Relaxed surfaces of YLiGe2Se4 (Cm)

Miller indices refer to the conventional cell with roughly a = 8.1 Å, b = 8.1 Å, c = 7.1 Å, beta = 125.0°. A slab's termination, or an adsorbate's site, needn't be the most stable one. Unless it was free, the lattice is the bulk crystal's, which may come from another functional.

A (001) slab (6 Ge, 3 Li, 12 Se and 3 Y atoms), relaxed in r2SCAN with the first 8 atoms held:
24
Lattice="5.7084 0 0 -0.1525 5.7064 0 0 0 29.7762" pbc="T T F"
Se 2.682 2.947 13.427
Se 5.593 0.112 13.468
Ge 2.518 0.334 13.646
Ge 5.289 3.18 13.646
Se 2.636 0.229 16.229
Se 5.397 3.066 16.229
Y 5.512 0.191 16.307
Li 2.529 3.095 16.349
Se 2.716 2.914 7.742
Se 5.693 0.015 7.77
Ge 2.486 0.199 7.962
Ge 5.424 3.216 7.962
Li 5.536 0.168 10.35
Y 2.683 2.946 10.488
Se 2.728 0.113 10.602
Se 5.516 2.977 10.602
Se 5.556 0.148 19.203
Se 2.609 3.018 19.175
Ge 2.483 0.314 19.251
Ge 5.308 3.216 19.251
Li 5.416 0.285 21.837
Y 2.527 3.097 21.887
Se 2.579 0.262 22.062
Se 5.363 3.122 22.062

A (010) slab (6 Ge, 3 Li, 12 Se and 3 Y atoms), relaxed in r2SCAN with the first 12 atoms held:
24
Lattice="7.0038 0 0 -2.3797 6.7477 0 0 0 27.2699" pbc="T T F"
Se 1.067 1.682 11.632
Ge 5.851 3.011 11.639
Ge 1.16 6.385 11.649
Se 3.379 5.056 11.655
Se 4.725 1.684 13.635
Li 2.305 3.275 13.635
Se 0.015 5.102 13.635
Y 4.624 6.733 13.635
Se 1.067 1.682 15.638
Ge 5.851 3.011 15.631
Se 3.379 5.056 15.614
Ge 1.16 6.385 15.621
Se 3.4 5.185 7.744
Ge 1.41 6.536 7.998
Se 4.674 1.704 9.611
Y 2.435 3.499 9.661
Se 0.089 5.069 9.66
Li 4.39 6.557 9.746
Li 4.39 6.557 17.524
Y 2.435 3.499 17.609
Se 0.089 5.069 17.61
Se 4.674 1.704 17.659
Ge 1.41 6.536 19.272
Se 3.4 5.185 19.526

A (001) slab (6 Ge, 3 Li, 12 Se and 3 Y atoms), relaxed in r2SCAN with the first 8 atoms held:
24
Lattice="5.7084 0 0 -0.1525 5.7064 0 0 0 30.0499" pbc="T T F"
Se 2.713 0.121 13.427
Se 5.507 2.991 13.427
Li 5.553 0.151 13.548
Y 2.675 2.953 13.506
Se 5.593 0.112 16.444
Se 2.682 2.947 16.403
Ge 2.518 0.334 16.623
Ge 5.289 3.18 16.623
Se 2.676 0.185 7.713
Se 5.443 3.027 7.713
Y 5.551 0.153 7.884
Li 2.576 3.05 7.96
Ge 2.622 0.261 10.529
Ge 5.365 3.078 10.529
Se 5.634 0.072 10.594
Se 2.717 2.913 10.619
Y 5.551 0.153 19.339
Se 2.676 0.176 19.365
Se 5.452 3.027 19.365
Li 2.555 3.071 19.486
Ge 2.519 0.473 22.006
Ge 5.151 3.176 22.006
Se 5.546 0.158 22.143
Se 2.652 2.976 22.137

A (11-2) slab (8 Ge, 4 Li, 16 Se and 4 Y atoms), relaxed in r2SCAN with the first 12 atoms held:
32
Lattice="5.7084 0 0 -2.5318 10.4027 0 0 0 28.7155" pbc="T T F"
Se 3.027 7.273 12.38
Ge 0.419 7.589 12.433
Se 0.049 0.911 13.05
Y 2.881 0.923 13.136
Se 0.115 4.938 13.988
Ge 3.19 5.222 14.013
Se 0.311 8.927 14.644
Li 3.179 9.019 14.727
Se 2.874 2.527 15.549
Ge 0.267 2.843 15.602
Se 3.073 6.568 16.219
Y 0.196 6.581 16.306
Se 2.93 4.116 7.703
Ge 0.389 4.031 7.931
Se 0.071 1.766 9.142
Ge 3.206 1.972 9.178
Se 0.148 5.677 9.849
Y 2.961 5.534 10.086
Se 0.277 9.714 10.826
Ge -2.265 10.056 10.856
Se 2.981 3.214 11.44
Li 0.132 3.311 11.45
Se -0.011 0.062 17.141
Ge 2.998 0.238 17.281
Li 3.068 4.09 17.597
Se 0.19 4.188 17.83
Se 0.22 8.248 18.68
Ge 3.386 8.528 18.943
Y 0.119 1.698 19.28
Se 2.995 1.877 19.371
Li 0.489 9.959 20.604
Se -2.386 9.974 21.002

A (22-1) slab (8 Ge, 4 Li, 16 Se and 4 Y atoms), relaxed in r2SCAN with the first 16 atoms held:
32
Lattice="5.7084 0 0 0.1875 11.5561 0 0 0 24.0955" pbc="T T F"
Ge 0.319 3.173 10.503
Ge 0.419 8.951 10.51
Li 2.992 0.096 10.638
Se 0.201 5.753 10.649
Se 2.952 2.991 10.722
Y 3.033 5.831 10.688
Se 3.027 8.728 10.74
Se 0.311 11.531 10.665
Ge 3.104 3.128 13.363
Ge 3.19 8.906 13.356
Y 0.009 0.008 13.541
Se 2.995 5.708 13.518
Li 0.155 5.829 13.49
Se 3.073 11.486 13.502
Se 5.711 2.905 13.593
Se 5.823 8.724 13.575
Se 0.175 8.856 7.849
Se 3.139 11.51 7.788
Se 0.067 2.983 7.857
Se 3.079 5.778 7.883
Y 0.067 0.116 7.989
Ge 3.177 3.319 8.031
Li 0.242 5.872 8.027
Ge 3.302 8.978 8.05
Se 2.825 3.002 16.227
Ge 0.276 3.127 16.193
Y 2.916 5.811 16.234
Se 2.899 8.659 16.221
Ge 0.349 8.994 16.178
Li 3.11 11.551 16.164
Se 0.243 11.486 16.298
Se 0.096 5.675 16.424
